Relaxed structures: I-42d AgAlTe2(101) on P-3m1 HfS2(0001)

3 cells of AgAlTe2(101) on 11 of HfS2(0001), with [010] along [1-100]; the film is strained by −0.8% and −2.1% in the plane and +1.5% along its normal. The learned potential PET-MAD placed the film on the substrate, for up to three pairs of terminations. DFT then relaxed up to 6 Å on each side of the interface, with the rest of the substrate held and the rest of the film rigid, and the same atoms of each slab alone.

The interface (24 Ag, 24 Al, 44 Hf, 88 S and 48 Te atoms), relaxed in r2SCAN+rVV10:
228
Lattice="0 6.287 0 -19.964 -3.1435 0 0 0 60.48" pbc="T T F"
S -18.151 -2.104 7.897
S -14.521 -2.104 7.897
S -16.336 1.04 7.897
S -12.706 1.04 7.897
S -9.076 1.04 7.897
S -5.446 1.04 7.897
S -1.817 1.04 7.897
S -10.891 4.183 7.897
S -7.261 4.183 7.897
S -3.632 4.183 7.897
S -0.002 4.183 7.897
Hf -18.154 -0.014 9.333
Hf -14.525 -0.014 9.333
Hf -10.895 -0.014 9.333
Hf -7.265 -0.014 9.333
Hf -3.635 -0.014 9.333
Hf -16.34 3.13 9.333
Hf -12.71 3.13 9.333
Hf -9.08 3.13 9.333
Hf -5.45 3.13 9.333
Hf -1.82 3.13 9.333
Hf -0.005 6.273 9.333
S -16.338 -1.055 10.767
S -12.708 -1.055 10.767
S -9.078 -1.055 10.767
S -18.152 2.088 10.767
S -14.523 2.088 10.767
S -10.893 2.088 10.767
S -7.263 2.088 10.767
S -3.633 2.088 10.767
S -0.003 2.088 10.767
S -5.448 5.232 10.767
S -1.818 5.232 10.767
S -18.149 -2.096 13.778
S -14.519 -2.096 13.778
S -16.334 1.048 13.778
S -12.704 1.048 13.778
S -9.075 1.048 13.778
S -5.445 1.048 13.778
S -1.815 1.048 13.778
S -10.89 4.191 13.778
S -7.26 4.191 13.778
S -3.63 4.191 13.778
S 0 4.191 13.778
Hf -18.149 0 15.214
Hf -14.519 0 15.214
Hf -10.89 0 15.214
Hf -7.26 0 15.214
Hf -3.63 0 15.214
Hf 0 0 15.214
Hf -16.334 3.144 15.214
Hf -12.704 3.143 15.214
Hf -9.075 3.143 15.214
Hf -5.445 3.143 15.214
Hf -1.815 3.144 15.214
S -16.334 -1.048 16.65
S -12.704 -1.048 16.65
S -9.075 -1.048 16.65
S -18.149 2.096 16.65
S -14.519 2.096 16.65
S -10.89 2.096 16.65
S -7.26 2.096 16.65
S -3.63 2.096 16.65
S 0 2.096 16.65
S -5.445 5.239 16.65
S -1.815 5.239 16.65
S -18.149 -2.096 19.663
S -14.519 -2.096 19.663
S -16.334 1.048 19.663
S -12.704 1.048 19.663
S -9.075 1.048 19.663
S -5.445 1.048 19.663
S -1.815 1.048 19.663
S -10.89 4.191 19.663
S -7.26 4.191 19.663
S -3.63 4.191 19.663
S 0 4.191 19.663
Hf -18.149 0 21.099
Hf -14.519 0 21.099
Hf -10.89 0 21.099
Hf -7.26 0 21.099
Hf -3.63 0 21.099
Hf 0 0 21.099
Hf -16.334 3.144 21.099
Hf -12.704 3.143 21.099
Hf -9.075 3.143 21.099
Hf -5.445 3.143 21.099
Hf -1.815 3.144 21.099
S -16.334 -1.048 22.535
S -12.704 -1.048 22.535
S -9.075 -1.048 22.535
S -18.149 2.096 22.535
S -14.519 2.096 22.535
S -10.89 2.096 22.535
S -7.26 2.096 22.535
S -3.63 2.096 22.535
S 0 2.096 22.535
S -5.445 5.239 22.535
S -1.815 5.239 22.535
S -18.155 -2.098 25.508
S -14.538 -2.091 25.501
S -12.703 1.026 25.509
S -9.099 1.041 25.508
S -16.355 1.051 25.502
S -5.438 1.056 25.518
S -1.86 1.065 25.534
S -10.896 4.185 25.505
S -7.281 4.181 25.509
S -3.635 4.194 25.535
S -0.024 4.209 25.514
Hf -18.159 0.009 26.94
Hf -14.539 -0.001 26.929
Hf -7.279 -0.002 26.928
Hf -0.022 0.02 26.924
Hf -12.718 3.13 26.921
Hf -16.346 3.151 26.949
Hf -5.47 3.151 26.934
Hf -10.898 -0.016 26.962
Hf -3.65 -0.003 26.984
Hf -9.101 3.131 26.959
Hf -1.819 3.161 26.977
S -14.537 2.1 28.335
S -0.001 2.114 28.34
S -12.712 -1.072 28.399
S -9.082 -1.055 28.395
S -16.343 -1.039 28.401
S -18.172 2.099 28.42
S -10.916 2.089 28.399
S -7.279 2.079 28.371
S -5.473 5.245 28.372
S -1.817 5.254 28.416
S -3.668 2.107 28.464
Ag -4.761 2.195 30.972
Ag -18.625 2.046 31.177
Ag -12.269 -1.22 31.313
Te -0.34 0.957 31.312
Te -13.595 1.072 31.293
Te -6.764 3.978 31.262
Ag -14.998 -0.867 32.531
Ag -8.361 2.293 32.575
Ag -1.738 5.384 32.635
Te -17.52 0.344 32.953
Te -4.204 0.382 32.959
Te -10.858 3.498 32.967
Al -6.202 5.03 33.513
Al -19.534 -1.261 33.564
Al -12.869 1.909 33.592
Te -8.221 0.239 34.306
Te -14.9 3.409 34.329
Te -1.578 3.362 34.369
Al -10.301 -1.179 34.981
Al -16.971 1.948 34.975
Al -3.683 1.953 34.99
Te -18.914 -2.743 35.618
Te -12.262 0.402 35.626
Te -5.616 3.573 35.608
Ag -14.377 -1.2 36.425
Ag -7.723 1.943 36.425
Ag -1.068 5.087 36.425
Te -16.387 0.566 37.136
Te -3.077 0.566 37.136
Te -9.732 3.71 37.136
Ag -18.419 -1.172 37.845
Ag -11.764 1.972 37.845
Ag -5.109 5.115 37.845
Te -7.207 0.426 38.684
Te -13.861 3.57 38.684
Te -0.552 3.57 38.684
Al -9.183 -1.164 39.268
Al -15.837 1.98 39.268
Al -2.528 1.98 39.268
Te -11.222 0.295 39.978
Te -17.877 3.439 39.978
Te -4.568 3.439 39.978
Al -13.244 -1.172 40.704
Al -19.899 1.972 40.704
Al -6.59 1.972 40.704
Te -15.201 0.442 41.291
Te -1.892 0.442 41.291
Te -8.546 3.585 41.291
Ag -17.269 -1.2 42.114
Ag -10.614 1.943 42.114
Ag -3.959 5.087 42.114
Te -19.278 0.566 42.825
Te -5.969 0.566 42.825
Te -12.623 3.71 42.825
Ag -8.001 -1.172 43.534
Ag -14.655 1.972 43.534
Ag -1.346 1.972 43.534
Te -10.098 0.426 44.373
Te -16.753 3.57 44.373
Te -3.444 3.57 44.373
Al -12.074 -1.164 44.957
Al -18.729 1.98 44.957
Al -5.419 1.98 44.957
Te -14.114 0.295 45.667
Te -0.804 0.295 45.667
Te -7.459 3.438 45.667
Al -16.136 -1.172 46.393
Al -9.481 1.971 46.393
Al -2.827 5.115 46.393
Te -18.092 0.441 46.98
Te -4.783 0.441 46.98
Te -11.438 3.585 46.98
Ag -13.553 1.993 47.812
Ag -0.243 1.993 47.812
Ag -6.898 5.137 47.812
Te -8.945 0.582 48.531
Te -15.599 3.726 48.531
Te -2.29 3.726 48.531
Ag -10.818 -1.331 49.307
Ag -17.472 1.813 49.307
Ag -4.163 1.813 49.307
Te -19.656 -2.835 49.951
Te -13.002 0.309 49.951
Te -6.347 3.452 49.951
Al -15.104 -1.146 50.701
Al -8.449 1.997 50.701
Al -1.795 5.141 50.701
Al -19.243 -0.734 51.352
Al -5.934 -0.734 51.352
Al -12.588 2.409 51.352
Te -16.979 0.416 51.649
Te -3.669 0.416 51.649
Te -10.324 3.56 51.649
Te -7.836 0.361 52.606
Te -14.491 3.505 52.606
Te -1.181 3.505 52.606

The strained slab of I-42d AgAlTe2(101) alone (24 Ag, 24 Al and 48 Te atoms), relaxed in r2SCAN+rVV10:
96
Lattice="0 6.287 0 -19.964 -3.1435 0 0 0 34.56" pbc="T T F"
Te -13.539 1.101 6.518
Te -0.231 1.102 6.521
Te -6.885 4.245 6.52
Ag -12.029 -0.872 7.331
Ag -18.685 2.272 7.331
Ag -5.376 2.272 7.331
Ag -14.875 -0.778 7.965
Ag -8.22 2.364 7.964
Ag -1.567 5.509 7.965
Te -17.441 0.282 8.513
Te -4.133 0.282 8.513
Te -10.786 3.425 8.512
Al -19.576 -1.245 8.905
Al -12.921 1.897 8.904
Al -6.267 5.042 8.904
Te -8.253 0.281 9.73
Te -14.907 3.424 9.73
Te -1.598 3.424 9.729
Al -10.332 -1.154 10.45
Al -16.987 1.99 10.451
Al -3.678 1.989 10.45
Te -18.959 -2.703 11.015
Te -12.305 0.441 11.015
Te -5.65 3.585 11.015
Ag -14.39 -1.189 11.86
Ag -7.736 1.955 11.86
Ag -1.081 5.098 11.86
Te -16.4 0.578 12.571
Te -3.09 0.578 12.571
Te -9.745 3.721 12.571
Ag -18.432 -1.16 13.28
Ag -11.777 1.983 13.28
Ag -5.122 5.127 13.28
Te -7.22 0.438 14.119
Te -13.875 3.581 14.119
Te -0.565 3.581 14.119
Al -9.196 -1.152 14.703
Al -15.85 1.992 14.703
Al -2.541 1.992 14.703
Te -11.235 0.307 15.413
Te -17.89 3.45 15.413
Te -4.581 3.45 15.413
Al -13.258 -1.16 16.14
Al -19.912 1.983 16.14
Al -6.603 1.983 16.14
Te -15.214 0.453 16.727
Te -1.905 0.453 16.727
Te -8.559 3.597 16.727
Ag -17.282 -1.189 17.549
Ag -10.627 1.955 17.549
Ag -3.973 5.098 17.549
Te -19.291 0.578 18.261
Te -5.982 0.578 18.261
Te -12.637 3.721 18.261
Ag -8.014 -1.16 18.969
Ag -14.669 1.983 18.969
Ag -1.359 1.983 18.969
Te -10.112 0.438 19.808
Te -16.766 3.581 19.808
Te -3.457 3.581 19.808
Al -12.087 -1.152 20.392
Al -18.742 1.992 20.392
Al -5.433 1.992 20.392
Te -14.127 0.307 21.102
Te -0.818 0.306 21.102
Te -7.472 3.45 21.102
Al -16.149 -1.16 21.829
Al -9.495 1.983 21.829
Al -2.84 5.127 21.829
Te -18.106 0.453 22.416
Te -4.796 0.453 22.416
Te -11.451 3.597 22.416
Ag -13.566 2.005 23.247
Ag -0.256 2.005 23.247
Ag -6.911 5.148 23.247
Te -8.958 0.594 23.966
Te -15.613 3.737 23.966
Te -2.303 3.737 23.966
Ag -10.831 -1.319 24.742
Ag -17.485 1.824 24.742
Ag -4.176 1.824 24.742
Te -19.67 -2.823 25.386
Te -13.015 0.32 25.386
Te -6.36 3.464 25.386
Al -15.117 -1.135 26.136
Al -8.463 2.009 26.136
Al -1.808 5.152 26.136
Al -19.256 -0.723 26.788
Al -5.947 -0.723 26.788
Al -12.602 2.421 26.788
Te -16.992 0.428 27.084
Te -3.682 0.428 27.084
Te -10.337 3.571 27.084
Te -7.849 0.373 28.042
Te -14.504 3.516 28.042
Te -1.194 3.516 28.042

The strained slab of I-42d AgAlTe2(101) alone (24 Ag, 24 Al and 48 Te atoms), relaxed in r2SCAN+rVV10:
96
Lattice="0 6.287 0 -19.964 -3.1435 0 0 0 34.56" pbc="T T F"
Te -14.413 0.663 6.521
Te -1.102 0.664 6.519
Te -7.756 3.807 6.519
Te -18.577 0.717 7.482
Te -5.268 0.717 7.482
Te -11.923 3.861 7.482
Al -16.314 -0.431 7.774
Al -3.004 -0.43 7.775
Al -9.658 2.714 7.775
Al -7.137 -0.85 8.426
Al -13.792 2.294 8.426
Al -0.483 2.294 8.426
Te -9.231 0.615 9.175
Te -15.886 3.759 9.174
Te -2.576 3.759 9.175
Ag -11.404 -1.036 9.825
Ag -18.059 2.107 9.825
Ag -4.75 2.107 9.825
Te -19.931 -2.255 10.599
Te -13.277 0.888 10.599
Te -6.622 4.032 10.599
Ag -15.331 -0.833 11.299
Ag -8.676 2.311 11.299
Ag -2.022 5.454 11.299
Te -17.453 0.738 12.155
Te -4.143 0.738 12.155
Te -10.798 3.881 12.155
Al -19.428 -0.852 12.739
Al -6.119 -0.852 12.739
Al -12.774 2.292 12.739
Te -8.159 0.607 13.449
Te -14.813 3.75 13.449
Te -1.504 3.75 13.449
Al -10.181 -0.86 14.175
Al -16.836 2.283 14.175
Al -3.526 2.283 14.175
Te -18.792 -2.39 14.762
Te -12.138 0.753 14.762
Te -5.483 3.897 14.762
Ag -14.205 -0.889 15.585
Ag -7.551 2.255 15.585
Ag -0.896 5.399 15.585
Te -16.215 0.878 16.296
Te -2.905 0.878 16.296
Te -9.56 4.022 16.296
Ag -18.247 -0.86 17.005
Ag -11.592 2.284 17.005
Ag -4.937 5.427 17.005
Te -7.035 0.738 17.844
Te -13.69 3.881 17.844
Te -0.38 3.881 17.844
Al -9.011 -0.852 18.428
Al -15.665 2.292 18.428
Al -2.356 2.292 18.428
Te -17.705 -2.537 19.138
Te -11.05 0.607 19.138
Te -4.396 3.75 19.138
Al -13.073 -0.86 19.864
Al -19.727 2.283 19.864
Al -6.418 2.283 19.864
Te -15.029 0.753 20.451
Te -1.72 0.753 20.451
Te -8.374 3.897 20.451
Ag -17.097 -0.888 21.274
Ag -10.442 2.255 21.274
Ag -3.788 5.399 21.274
Te -19.106 0.878 21.985
Te -5.797 0.878 21.985
Te -12.452 4.022 21.985
Ag -7.829 -0.86 22.694
Ag -14.484 2.284 22.694
Ag -1.174 2.284 22.694
Te -16.574 -2.398 23.556
Te -9.919 0.745 23.556
Te -3.265 3.889 23.556
Al -11.902 -0.842 24.106
Al -18.557 2.302 24.106
Al -5.248 2.302 24.106
Te -13.978 0.597 24.829
Te -0.669 0.597 24.829
Te -7.323 3.741 24.829
Al -15.965 -0.925 25.659
Al -9.31 2.218 25.659
Al -2.656 5.362 25.659
Te -18.109 0.592 26.043
Te -4.799 0.592 26.043
Te -11.454 3.735 26.043
Ag -7.367 -0.459 26.592
Ag -14.022 2.685 26.592
Ag -0.713 2.685 26.592
Ag -10.207 -0.56 27.221
Ag -16.862 2.583 27.221
Ag -3.553 2.583 27.221
Te -15.357 -1.728 28.041
Te -8.703 1.416 28.041
Te -2.048 4.559 28.041
